Relaxed crystal structures

Li2HfN2 (P-3m1), relaxed in r2SCAN:
{"group": "P-3m1", "cell": {"a": 3.244, "c": 5.423}, "sites": [["Hf", "1a", 0, 0, 0], ["N", "2d", "1/3", "2/3", 0.2216], ["Li", "2d", "1/3", "2/3", 0.6165]]}

CsHfON (I212121), relaxed in r2SCAN:
{"group": "I2_12_12_1", "cell": {"a": 6.239, "b": 6.279, "c": 8.981}, "sites": [["Hf", "4c", 0, 0.25, 0.3729], ["Cs", "4c", 0, 0.25, 0.8844], ["N", "4a", 0.0858, 0, 0.25], ["O", "4b", 0.25, 0.664, 0]]}

KHfON (P4/nmm), relaxed in r2SCAN:
{"group": "P4/nmm", "origin": 2, "cell": {"a": 4.041, "c": 8.399}, "sites": [["K", "2c", 0.25, 0.25, 0.8663], ["Hf", "2c", 0.25, 0.25, 0.4106], ["N", "2b", 0.75, 0.25, 0.5], ["O", "2c", 0.25, 0.25, 0.1832]]}

Hf7O8N4 (P-1), relaxed in r2SCAN:
{"group": "P-1", "cell": {"a": 6.182, "b": 6.286, "c": 6.114, "alpha": 99.35, "beta": 98.63, "gamma": 99.21}, "sites": [["Hf", "1a", 0, 0, 0], ["Hf", "2i", 0.1492, 0.3148, 0.6049], ["Hf", "2i", 0.6006, 0.1248, 0.277], ["Hf", "2i", 0.2803, 0.6051, 0.1288], ["N", "2i", 0.3216, 0.9251, 0.0697], ["N", "2i", 0.0827, 0.3232, 0.9218], ["O", "2i", 0.9432, 0.0974, 0.3292], ["O", "2i", 0.439, 0.5744, 0.8114], ["O", "2i", 0.8149, 0.4216, 0.5654], ["O", "2i", 0.5841, 0.8303, 0.4327]]}

Hf15SnO10N14 (P1), relaxed in r2SCAN:
{"group": "P1", "cell": {"a": 8.708, "b": 8.772, "c": 8.776, "alpha": 109.61, "beta": 109.46, "gamma": 109.25}, "sites": [["Hf", "1a", 0, 0, 0], ["Hf", "1a", 0.0046, 0.4986, 0.5132], ["Hf", "1a", 0.0374, 0.2899, 0.8255], ["Hf", "1a", 0.2192, 0.2554, 0.5484], ["Hf", "1a", 0.2369, 0.0432, 0.7876], ["Hf", "1a", 0.2589, 0.5417, 0.2928], ["Hf", "1a", 0.2801, 0.827, 0.0472], ["Hf", "1a", 0.4614, 0.7749, 0.7406], ["Hf", "1a", 0.4882, 0.0683, 0.5658], ["Hf", "1a", 0.4904, 0.5736, 0.0798], ["Hf", "1a", 0.5215, 0.2825, 0.3259], ["Hf", "1a", 0.7099, 0.7565, 0.5381], ["Hf", "1a", 0.7457, 0.0358, 0.3076], ["Hf", "1a", 0.7471, 0.5483, 0.7932], ["Sn", "1a", 0.7631, 0.3115, 0.039], ["Hf", "1a", 0.9652, 0.7939, 0.2582], ["O", "1a", 0.0279, 0.2669, 0.073], ["O", "1a", 0.022, 0.5961, 0.3184], ["O", "1a", 0.1958, 0.7553, 0.7573], ["N", "1a", 0.4788, 0.3149, 0.5537], ["O", "1a", 0.5212, 0.8098, 0.0187], ["O", "1a", 0.777, 0.2939, 0.7682], ["O", "1a", 0.8003, 0.5548, 0.5687], ["O", "1a", 0.9783, 0.0512, 0.2508], ["N", "1a", 0.0201, 0.7673, 0.0318], ["N", "1a", 0.2084, 0.9939, 0.512], ["N", "1a", 0.2357, 0.5717, 0.0513], ["N", "1a", 0.2535, 0.5025, 0.5248], ["N", "1a", 0.284, 0.0815, 0.0592], ["N", "1a", 0.3011, 0.3101, 0.8297], ["N", "1a", 0.4772, 0.4926, 0.2804], ["N", "1a", 0.4855, 0.8086, 0.5152], ["N", "1a", 0.505, 0.0204, 0.3237], ["O", "1a", 0.492, 0.0393, 0.8106], ["O", "1a", 0.6943, 0.5586, 0.0049], ["N", "1a", 0.7117, 0.7744, 0.7994], ["O", "1a", 0.7414, 0.27, 0.2759], ["N", "1a", 0.7591, 0.8128, 0.3343], ["N", "1a", 0.9764, 0.2751, 0.5673], ["N", "1a", 0.9739, 0.006, 0.7471]]}

HfON (P-3m1), relaxed in r2SCAN:
{"group": "P-3m1", "cell": {"a": 3.397, "c": 6.774}, "sites": [["Hf", "2d", "1/3", "2/3", 0.2724], ["O", "2d", "1/3", "2/3", 0.6053], ["N", "2c", 0, 0, 0.1098]]}

HfSnN2 (R3m), relaxed in r2SCAN:
{"group": "R3m", "cell": {"a": 3.287, "c": 20.656}, "sites": [["Hf", "3a", 0, 0, 0], ["Sn", "3a", 0, 0, 0.4738], ["N", "3a", 0, 0, 0.2965], ["N", "3a", 0, 0, 0.7439]]}

HfSnN2 (P21/m), relaxed in r2SCAN:
{"group": "P2_1/m", "cell": {"a": 5.632, "b": 3.23, "c": 7.653, "beta": 100.29}, "sites": [["Hf", "2e", 0.7468, 0.25, 0.0334], ["Sn", "2e", 0.2126, 0.25, 0.3389], ["N", "2e", 0.4234, 0.25, 0.1312], ["N", "2e", 0.0109, 0.25, 0.8298]]}
